Relaxed surfaces of Hf5BN4 (I4/m)

Miller indices refer to the conventional cell with roughly a = 7.3 Å, c = 4.6 Å. A slab's termination, or an adsorbate's site, needn't be the most stable one. Unless it was free, the lattice is the bulk crystal's, which may come from another functional.

A (001) slab (5 B, 25 Hf and 20 N atoms), relaxed in r2SCAN+rVV10:
50
Lattice="7.2447 0 0 0 7.2447 0 0 0 24.1083" pbc="T T F"
B 3.622 3.622 7.331
N 5.079 0.718 7.507
N 0.718 2.166 7.507
N 6.527 5.079 7.507
N 2.166 6.527 7.507
Hf 0 0 7.564
Hf 2.898 1.43 7.606
Hf 5.815 2.898 7.606
Hf 1.43 4.346 7.606
Hf 4.346 5.815 7.606
B 0 0 9.749
N 2.893 1.436 9.745
N 5.809 2.893 9.745
N 1.436 4.352 9.745
N 4.352 5.809 9.745
Hf 5.073 0.73 9.818
Hf 0.73 2.172 9.818
Hf 3.622 3.622 9.769
Hf 6.515 5.073 9.818
Hf 2.172 6.515 9.818
Hf 0 0 12.054
N 5.065 0.728 12.054
Hf 2.904 1.45 12.054
N 0.728 2.18 12.054
Hf 5.795 2.904 12.054
B 3.622 3.622 12.054
Hf 1.45 4.341 12.054
N 6.516 5.065 12.054
Hf 4.341 5.795 12.054
N 2.18 6.516 12.054
Hf 5.073 0.73 14.291
Hf 0.73 2.172 14.291
Hf 3.622 3.622 14.339
Hf 6.515 5.073 14.291
Hf 2.172 6.515 14.291
B 0 0 14.36
N 2.893 1.436 14.364
N 5.809 2.893 14.364
N 1.436 4.352 14.364
N 4.352 5.809 14.364
Hf 0 0 16.545
Hf 2.898 1.43 16.502
Hf 5.815 2.898 16.502
Hf 1.43 4.346 16.502
Hf 4.346 5.815 16.502
N 5.079 0.718 16.601
N 0.718 2.166 16.601
N 6.527 5.079 16.601
N 2.166 6.527 16.601
B 3.622 3.622 16.777

A (112) slab (5 B, 25 Hf and 20 N atoms), relaxed in r2SCAN+rVV10:
50
Lattice="5.6061 0 0 0 10.2456 0 0 0 25.0043" pbc="T T F"
Hf 3.819 3.947 7.655
N 3.942 9.127 7.678
N 4.757 2.146 8.058
B 0.047 5.085 8.14
Hf 4.709 7.285 8.055
Hf 5.49 0.084 8.353
N 0.89 8.156 8.806
Hf 0.909 3.035 8.896
N 1.813 1.014 9.21
Hf 1.842 6.137 9.189
Hf 2.748 9.264 9.4
N 2.848 4.072 9.581
Hf 3.675 2.022 10.02
N 3.759 7.205 9.975
B 4.662 0 10.384
Hf 4.69 5.122 10.43
N 0.022 3.056 10.854
Hf 0.01 8.213 10.887
N 0.984 6.165 11.211
Hf 0.923 1.015 11.291
N 1.871 9.218 11.632
Hf 1.902 4.096 11.66
N 2.81 2.046 12.083
Hf 2.825 7.182 12.067
Hf 3.756 0 12.502
B 3.756 5.123 12.502
Hf 4.688 3.063 12.938
N 4.702 8.199 12.921
Hf 0.004 6.149 13.344
N 0.036 1.028 13.372
Hf 0.983 9.231 13.713
N 0.923 4.081 13.793
Hf 1.897 2.033 14.118
N 1.884 7.189 14.15
B 2.85 0 14.62
Hf 2.823 5.123 14.574
N 3.754 3.04 15.029
Hf 3.837 8.224 14.985
N 4.665 6.173 15.423
Hf 4.765 0.982 15.604
Hf 0.064 4.109 15.815
N 0.094 9.231 15.794
Hf 0.997 7.211 16.109
N 1.017 2.09 16.198
Hf 2.022 10.161 16.651
Hf 2.804 2.96 16.95
B 1.86 5.16 16.864
N 2.755 8.099 16.946
N 3.57 1.119 17.326
Hf 3.694 6.299 17.349
